Relaxed structures: P21/c MoO2(10-1) on R-3m PtCoO2(0001)

1 cell of MoO2(10-1) on 4 of PtCoO2(0001), with [010] along [10-10]; the film is strained by +1.1% and +0.2% in the plane and −0.9% along its normal. The learned potential PET-MAD placed the film on the substrate, for up to three pairs of terminations. DFT then relaxed up to 6 Å on each side of the interface, with the rest of the substrate held and the rest of the film rigid, and the same atoms of each slab alone.

The interface (8 Co, 10 Mo, 36 O and 8 Pt atoms), relaxed in r2SCAN+rVV10:
62
Lattice="0 4.8763 0 -5.6307 0 0 0 0 38.4" pbc="T T F"
O -4.221 0.813 7.543
O -1.405 0.813 7.543
O -5.628 3.251 7.543
O -2.813 3.251 7.543
Co -5.629 1.625 8.413
Co -2.814 1.625 8.413
Co -4.221 4.063 8.413
Co -1.406 4.063 8.413
O -4.221 2.436 9.41
O -1.406 2.436 9.41
O -5.629 4.874 9.41
O -2.814 4.874 9.41
Pt -4.223 2.437 11.38
Pt -1.408 2.437 11.38
Pt -2.816 4.875 11.38
Pt 0 4.875 11.38
O -2.816 0.008 13.381
O 0 0.012 13.379
O -4.221 2.437 13.379
O -1.41 2.438 13.379
Co -5.629 3.264 14.338
Co -2.817 3.262 14.345
Co -4.221 0.812 14.356
Co -1.409 0.815 14.354
O -5.629 1.65 15.312
O -2.816 1.644 15.331
O -4.224 4.057 15.301
O -1.405 4.056 15.289
Pt -5.617 1.648 17.32
Pt -2.81 1.557 17.357
Pt -1.419 4.06 17.52
Pt -4.234 4.1 17.571
O -2.786 1.178 19.301
O -5.599 1.394 19.274
Mo -1.205 4.812 19.818
Mo -4.317 0.012 19.946
O -2.748 3.829 20.829
O -5.618 3.711 20.923
O -1.391 1.245 21.394
O -4.238 1.421 21.5
Mo -2.657 2.474 22.246
Mo -0.151 2.379 22.421
O -4.196 3.422 23.284
O -1.449 3.543 23.424
O -2.816 1.11 23.68
O -0.075 0.996 23.828
Mo -4.104 4.839 24.657
Mo -1.622 0.047 24.826
O -0.021 3.932 25.722
O -2.906 3.84 25.891
O -4.252 1.37 26.037
O -1.534 1.491 26.197
Mo -5.563 2.483 27.06
Mo -3.07 2.432 27.19
O -1.445 3.42 28.165
O -4.373 3.507 28.294
O -0.086 1.114 28.515
O -2.946 1.075 28.696
Mo -1.444 4.808 29.422
Mo -4.469 4.865 29.579
O -2.917 4.271 30.544
O -0.21 4.828 30.885

The strained slab of P21/c MoO2(10-1) alone (10 Mo and 20 O atoms), relaxed in r2SCAN+rVV10:
30
Lattice="0 4.8763 0 -5.6307 0 0 0 0 25.6" pbc="T T F"
O -5.446 4.78 6.676
O -2.758 0.836 7.113
Mo -1.222 0.056 7.897
Mo -4.218 0.131 8.126
O -2.733 3.864 8.824
O -5.6 3.83 9.04
O -1.31 1.374 9.288
O -4.24 1.518 9.402
Mo -2.615 2.485 10.346
Mo -0.146 2.453 10.472
O -4.165 3.446 11.331
O -1.446 3.56 11.515
O -2.791 1.117 11.682
O -0.056 1.013 11.848
Mo -4.082 0.002 12.715
Mo -1.6 0.086 12.884
O -5.63 3.971 13.779
O -2.884 3.879 13.949
O -4.231 1.41 14.095
O -1.512 1.53 14.255
Mo -5.541 2.522 15.117
Mo -3.048 2.471 15.247
O -1.423 3.459 16.223
O -4.352 3.546 16.351
O -0.065 1.154 16.572
O -2.924 1.114 16.754
Mo -1.422 4.847 17.48
Mo -4.447 0.028 17.637
O -2.896 4.31 18.602
O -0.189 4.867 18.943
